Relaxed crystal structures

PbNd4Te3 (I4/mmm), relaxed in r2SCAN+rVV10:
{"group": "I4/mmm", "cell": {"a": 6.359, "c": 12.733}, "sites": [["Pb", "2a", 0, 0, 0], ["Nd", "4c", 0, 0.5, 0], ["Nd", "4e", 0, 0, 0.2461], ["Te", "2b", 0, 0, 0.5], ["Te", "4d", 0, 0.5, 0.25]]}

NdCoSi (P4/nmm), no spin, relaxed in r2SCAN+rVV10:
{"group": "P4/nmm", "origin": 2, "cell": {"a": 3.87, "c": 7.666}, "sites": [["Co", "2a", 0.75, 0.25, 0], ["Nd", "2c", 0.25, 0.25, 0.6902], ["Si", "2c", 0.25, 0.25, 0.1576]]}

BaNd2Co2Si2 (I4/mmm), relaxed in r2SCAN+rVV10:
{"group": "I4/mmm", "cell": {"a": 3.985, "c": 22.058}, "sites": [["Ba", "2a", 0, 0, 0], ["Nd", "4e", 0, 0, 0.3508], ["Co", "4d", 0, 0.5, 0.25], ["Si", "4e", 0, 0, 0.1985]]}

SrNdCoSi (P4/nmm), relaxed in r2SCAN+rVV10:
{"group": "P4/nmm", "origin": 2, "cell": {"a": 4.046, "c": 13.282}, "sites": [["Co", "2a", 0.75, 0.25, 0], ["Nd", "2c", 0.25, 0.25, 0.8362], ["Si", "2c", 0.25, 0.25, 0.0869], ["Sr", "2c", 0.25, 0.25, 0.3818]]}

NdNiB (P4/nmm), relaxed in r2SCAN+rVV10:
{"group": "P4/nmm", "origin": 2, "cell": {"a": 3.51, "c": 8.306}, "sites": [["Ni", "2a", 0.75, 0.25, 0], ["Nd", "2c", 0.25, 0.25, 0.7037], ["B", "2c", 0.25, 0.25, 0.1256]]}

NdCoGe (P4/nmm), relaxed in r2SCAN+rVV10:
{"group": "P4/nmm", "origin": 2, "cell": {"a": 4.256, "c": 6.564}, "sites": [["Co", "2a", 0.75, 0.25, 0], ["Nd", "2c", 0.25, 0.25, 0.6924], ["Ge", "2c", 0.25, 0.25, 0.1909]]}

Nd2CoNiSi2 (P-4m2), relaxed in r2SCAN+rVV10:
{"group": "P-4m2", "cell": {"a": 4.086, "c": 6.791}, "sites": [["Co", "1a", 0, 0, 0], ["Ni", "1b", 0.5, 0.5, 0], ["Nd", "2g", 0, 0.5, 0.6863], ["Si", "2g", 0, 0.5, 0.1767]]}

NdCoSi (P4/nmm), relaxed in PBEsol:
{"group": "P4/nmm", "origin": 2, "cell": {"a": 3.961, "c": 6.997}, "sites": [["Co", "2a", 0.75, 0.25, 0], ["Nd", "2c", 0.25, 0.25, 0.6841], ["Si", "2c", 0.25, 0.25, 0.1679]]}

NdCoSi (I41md), relaxed in r2SCAN+rVV10:
{"group": "I4_1md", "cell": {"a": 4.146, "c": 13.556}, "sites": [["Nd", "4a", 0, 0, 0], ["Co", "4a", 0, 0, 0.5914], ["Si", "4a", 0, 0, 0.4201]]}

NdCoSi (P213), relaxed in r2SCAN+rVV10:
{"group": "P2_13", "cell": {"a": 6.086}, "sites": [["Nd", "4a", 0.1409, 0.1409, 0.1409], ["Co", "4a", 0.4229, 0.4229, 0.4229], ["Si", "4a", 0.8434, 0.8434, 0.8434]]}
